Relaxed structures: R-3m LiCoO2(0001) on C2/m NiPS3(001)

8 cells of LiCoO2(0001) on 1 of NiPS3(001), with [1-210] along [100]; the film is strained by +3.5% and +3.4% in the plane and −2.3% along its normal. The learned potential PET-MAD placed the film on the substrate, for up to three pairs of terminations. DFT then relaxed up to 6 Å on each side of the interface, with the rest of the substrate held and the rest of the film rigid, and the same atoms of each slab alone.

The interface (32 Co, 32 Li, 16 Ni, 64 O, 16 P and 48 S atoms), relaxed in r2SCAN+rVV10:
208
Lattice="5.8008 0 0 0 10.0412 0 0 0 56" pbc="T T F"
S 2.509 0.794 7.109
S 5.338 2.51 7.101
S 2.509 4.227 7.109
S 5.409 5.814 7.109
S 2.437 7.531 7.101
S 5.409 9.248 7.109
P 1.52 2.51 7.552
P 4.42 7.531 7.552
Ni 4.413 0.839 8.631
Ni 4.413 4.181 8.631
Ni 1.512 5.86 8.631
Ni 1.512 9.202 8.631
P 1.505 2.51 9.71
P 4.405 7.531 9.71
S 0.516 0.794 10.153
S 3.488 2.51 10.161
S 0.516 4.227 10.153
S 3.416 5.814 10.153
S 0.587 7.531 10.161
S 3.416 9.248 10.153
S 4.422 0.794 13.439
S 1.45 2.51 13.431
S 4.422 4.227 13.439
S 1.521 5.814 13.439
S 4.35 7.531 13.431
S 1.521 9.248 13.439
P 3.433 2.51 13.881
P 0.532 7.531 13.881
Ni 0.525 0.839 14.961
Ni 0.525 4.181 14.961
Ni 3.425 5.86 14.961
Ni 3.425 9.202 14.961
P 3.418 2.51 16.04
P 0.517 7.531 16.04
S 2.429 0.794 16.483
S 5.401 2.51 16.49
S 2.429 4.227 16.483
S 5.329 5.814 16.483
S 2.5 7.531 16.49
S 5.329 9.248 16.483
S 0.534 0.794 19.768
S 3.363 2.51 19.76
S 0.534 4.227 19.768
S 3.434 5.814 19.768
S 0.462 7.531 19.76
S 3.434 9.248 19.768
P 5.345 2.51 20.211
P 2.445 7.531 20.211
Ni 2.438 0.839 21.29
Ni 2.438 4.181 21.29
Ni 5.338 5.86 21.29
Ni 5.338 9.202 21.29
P 5.331 2.51 22.37
P 2.43 7.531 22.37
S 4.342 0.794 22.812
S 1.513 2.51 22.82
S 4.342 4.227 22.812
S 1.441 5.814 22.812
S 4.413 7.531 22.82
S 1.441 9.248 22.812
S 2.453 0.789 26.107
S 5.285 2.503 26.084
S 2.452 4.226 26.096
S 5.354 5.81 26.107
S 2.384 7.524 26.084
S 5.351 9.247 26.096
P 1.462 2.509 26.547
P 4.362 7.53 26.547
Ni 4.353 0.835 27.601
Ni 4.358 4.168 27.595
Ni 1.453 5.855 27.602
Ni 1.457 9.189 27.595
P 1.439 2.537 28.725
P 4.34 7.558 28.725
S 0.45 0.795 29.132
S 3.432 2.522 29.14
S 3.35 5.815 29.131
S 0.531 7.543 29.141
S 0.445 4.241 29.175
S 3.345 9.261 29.176
Li 3.872 3.806 31.43
Li 0.971 8.827 31.43
Li 5.298 1.269 31.458
Li 2.398 6.29 31.458
O 3.88 2.132 32.438
O 2.427 4.636 32.43
O 0.98 7.153 32.439
O 5.327 9.657 32.43
O 0.915 2.099 32.477
O 5.264 4.608 32.484
O 3.816 7.119 32.477
O 2.364 9.628 32.484
Co 0.951 0.442 33.437
Co 3.833 0.432 33.394
Co 2.384 2.943 33.392
Co 5.302 2.954 33.439
Co 0.933 5.452 33.394
Co 3.852 5.463 33.437
Co 2.401 7.975 33.439
Co 5.284 7.963 33.392
O 2.407 1.283 34.391
O 5.28 1.266 34.41
O 0.958 3.793 34.391
O 3.829 3.778 34.411
O 2.38 6.287 34.41
O 5.307 6.304 34.391
O 0.928 8.798 34.411
O 3.859 8.814 34.391
Li 0.939 2.111 35.685
Li 3.842 2.111 35.671
Li 2.392 4.622 35.671
Li 5.289 4.622 35.686
Li 0.942 7.131 35.671
Li 3.839 7.132 35.685
Li 2.389 9.642 35.686
Li 5.292 9.642 35.671
O 0.941 0.438 36.971
O 3.841 0.438 36.971
O 2.391 2.948 36.971
O 5.291 2.948 36.971
O 0.941 5.459 36.971
O 3.841 5.459 36.971
O 2.391 7.969 36.971
O 5.291 7.969 36.971
Co 2.391 1.275 37.953
Co 5.292 1.275 37.953
Co 0.941 3.785 37.953
Co 3.841 3.785 37.953
Co 2.391 6.296 37.953
Co 5.292 6.296 37.953
Co 0.941 8.806 37.953
Co 3.841 8.806 37.953
O 0.941 2.111 38.934
O 3.841 2.111 38.934
O 2.391 4.622 38.934
O 5.292 4.622 38.934
O 0.941 7.132 38.934
O 3.841 7.132 38.934
O 2.391 9.642 38.934
O 5.292 9.642 38.934
Li 0.941 0.438 40.209
Li 3.841 0.438 40.209
Li 2.391 2.949 40.209
Li 5.292 2.949 40.209
Li 0.941 5.459 40.209
Li 3.841 5.459 40.209
Li 2.391 7.969 40.209
Li 5.292 7.969 40.209
O 2.391 1.275 41.483
O 5.291 1.275 41.483
O 0.941 3.785 41.483
O 3.841 3.785 41.483
O 2.391 6.296 41.483
O 5.291 6.296 41.483
O 0.941 8.806 41.483
O 3.841 8.806 41.483
Co 0.941 2.112 42.465
Co 3.841 2.112 42.465
Co 2.391 4.622 42.465
Co 5.292 4.622 42.465
Co 0.941 7.133 42.465
Co 3.841 7.133 42.465
Co 2.391 9.643 42.465
Co 5.292 9.643 42.465
O 0.941 0.438 43.446
O 3.841 0.438 43.446
O 2.391 2.948 43.446
O 5.292 2.948 43.446
O 0.941 5.458 43.446
O 3.841 5.458 43.446
O 2.391 7.969 43.446
O 5.292 7.969 43.446
Li 2.389 1.276 44.737
Li 0.939 3.786 44.737
Li 5.29 6.297 44.737
Li 3.84 8.807 44.737
Li 5.288 1.274 44.751
Li 3.837 3.785 44.751
Li 2.387 6.295 44.751
Li 0.937 8.805 44.751
O 0.921 2.101 46.047
O 3.859 2.122 46.029
O 2.409 4.632 46.029
O 5.272 4.611 46.047
O 0.959 7.143 46.029
O 3.822 7.122 46.047
O 2.372 9.632 46.047
O 5.309 9.653 46.029
Co 0.952 0.445 47.044
Co 3.83 0.432 46.986
Co 2.38 2.943 46.986
Co 5.302 2.955 47.044
Co 0.93 5.453 46.986
Co 3.852 5.465 47.044
Co 2.402 7.975 47.044
Co 5.28 7.963 46.986
O 2.412 1.288 47.958
O 5.258 1.255 48.021
O 0.962 3.798 47.958
O 3.808 3.766 48.021
O 2.358 6.276 48.021
O 5.313 6.308 47.958
O 0.908 8.786 48.021
O 3.862 8.819 47.958
Li 3.807 2.093 48.877
Li 2.357 4.603 48.877
Li 0.907 7.113 48.877
Li 5.258 9.623 48.877

The strained slab of R-3m LiCoO2(0001) alone (32 Co, 32 Li and 64 O atoms), relaxed in r2SCAN+rVV10:
128
Lattice="5.8008 0 0 0 10.0412 0 0 0 30.72" pbc="T T F"
Li 5.316 1.29 6.698
Li 3.866 3.8 6.698
Li 2.416 6.31 6.698
Li 0.966 8.821 6.698
O 0.921 2.101 7.611
O 3.876 2.132 7.555
O 2.426 4.642 7.555
O 5.272 4.611 7.611
O 3.822 7.121 7.611
O 0.976 7.152 7.555
O 2.372 9.632 7.611
O 5.326 9.663 7.555
Co 3.831 0.432 8.54
Co 2.381 2.942 8.54
Co 0.931 5.453 8.54
Co 5.281 7.963 8.54
Co 0.955 0.446 8.586
Co 5.306 2.957 8.586
Co 3.856 5.467 8.586
Co 2.405 7.977 8.586
O 2.409 1.285 9.536
O 0.959 3.795 9.536
O 5.31 6.306 9.536
O 3.859 8.816 9.536
O 5.279 1.267 9.555
O 3.829 3.778 9.555
O 2.379 6.288 9.555
O 0.928 8.798 9.555
Li 0.936 2.107 10.843
Li 3.843 2.113 10.824
Li 2.393 4.622 10.825
Li 5.288 4.619 10.843
Li 0.943 7.133 10.825
Li 3.836 7.128 10.843
Li 2.387 9.639 10.844
Li 5.293 9.642 10.825
O 0.942 0.434 12.122
O 3.842 0.434 12.122
O 2.392 2.944 12.122
O 5.292 2.944 12.122
O 0.942 5.455 12.122
O 3.842 5.455 12.122
O 2.392 7.965 12.122
O 5.292 7.965 12.122
Co 2.392 1.271 13.104
Co 5.292 1.271 13.104
Co 0.942 3.781 13.104
Co 3.842 3.781 13.104
Co 2.392 6.292 13.104
Co 5.292 6.292 13.104
Co 0.942 8.802 13.104
Co 3.842 8.802 13.104
O 0.942 2.107 14.086
O 3.842 2.107 14.086
O 2.392 4.618 14.086
O 5.293 4.618 14.086
O 0.942 7.128 14.086
O 3.842 7.128 14.086
O 2.392 9.638 14.086
O 5.293 9.638 14.086
Li 0.942 0.434 15.36
Li 3.842 0.434 15.36
Li 2.392 2.944 15.36
Li 5.293 2.944 15.36
Li 0.942 5.455 15.36
Li 3.842 5.455 15.36
Li 2.392 7.965 15.36
Li 5.293 7.965 15.36
O 2.392 1.271 16.634
O 5.292 1.271 16.634
O 0.942 3.781 16.634
O 3.842 3.781 16.634
O 2.392 6.291 16.634
O 5.292 6.291 16.634
O 0.942 8.802 16.634
O 3.842 8.802 16.634
Co 0.942 2.108 17.616
Co 3.842 2.108 17.616
Co 2.392 4.618 17.616
Co 5.292 4.618 17.616
Co 0.942 7.128 17.616
Co 3.842 7.128 17.616
Co 2.392 9.639 17.616
Co 5.292 9.639 17.616
O 0.942 0.434 18.598
O 3.842 0.434 18.598
O 2.392 2.944 18.598
O 5.293 2.944 18.598
O 0.942 5.454 18.598
O 3.842 5.454 18.598
O 2.392 7.965 18.598
O 5.293 7.965 18.598
Li 2.39 1.272 19.888
Li 5.288 1.27 19.903
Li 0.94 3.782 19.888
Li 3.838 3.781 19.903
Li 2.388 6.291 19.903
Li 5.291 6.293 19.888
Li 0.938 8.801 19.903
Li 3.841 8.803 19.888
O 0.922 2.097 21.198
O 3.86 2.118 21.181
O 2.41 4.628 21.181
O 5.273 4.607 21.198
O 0.96 7.139 21.181
O 3.823 7.118 21.198
O 2.372 9.628 21.198
O 5.31 9.649 21.181
Co 3.831 0.428 22.138
Co 2.381 2.938 22.138
Co 0.931 5.449 22.138
Co 5.281 7.959 22.138
Co 0.953 0.44 22.195
Co 5.303 2.951 22.195
Co 3.853 5.461 22.195
Co 2.403 7.971 22.195
O 2.413 1.284 23.109
O 0.963 3.794 23.109
O 5.314 6.304 23.109
O 3.863 8.815 23.109
O 5.259 1.251 23.172
O 3.809 3.761 23.172
O 2.359 6.272 23.172
O 0.909 8.782 23.172
Li 3.808 2.088 24.028
Li 2.358 4.599 24.028
Li 0.908 7.109 24.028
Li 5.258 9.619 24.028
